Relaxed surfaces of LaCa3Fe4Si4 (P4mm)

Miller indices refer to the conventional cell with roughly a = 5.7 Å, c = 7.0 Å. A slab's termination, or an adsorbate's site, needn't be the most stable one. Unless it was free, the lattice is the bulk crystal's, which may come from another functional.

A (001) slab (6 Ca, 8 Fe, 2 La and 8 Si atoms), relaxed in r2SCAN with the first 8 atoms held:
24
Lattice="5.8031 0 0 0 5.9556 0 0 0 26.9115" pbc="T T F"
Si 0 0 11.307
Si 2.902 2.978 11.316
Ca 2.902 0 12.237
Ca 0 2.978 12.274
La 0 0 14.638
Ca 2.902 2.978 14.676
Si 2.902 0 15.643
Si 0 2.978 15.608
La 0 0 7.839
Ca 2.902 2.978 7.916
Si 0 2.978 8.821
Si 2.902 0 8.857
Fe 1.427 1.496 10.072
Fe 4.376 1.496 10.072
Fe 1.427 4.46 10.072
Fe 4.376 4.46 10.072
Fe 1.426 1.495 16.88
Fe 4.377 1.495 16.88
Fe 1.426 4.461 16.88
Fe 4.377 4.461 16.88
Si 0 0 18.142
Si 2.902 2.978 18.1
Ca 2.902 0 19.039
Ca 0 2.978 19.077
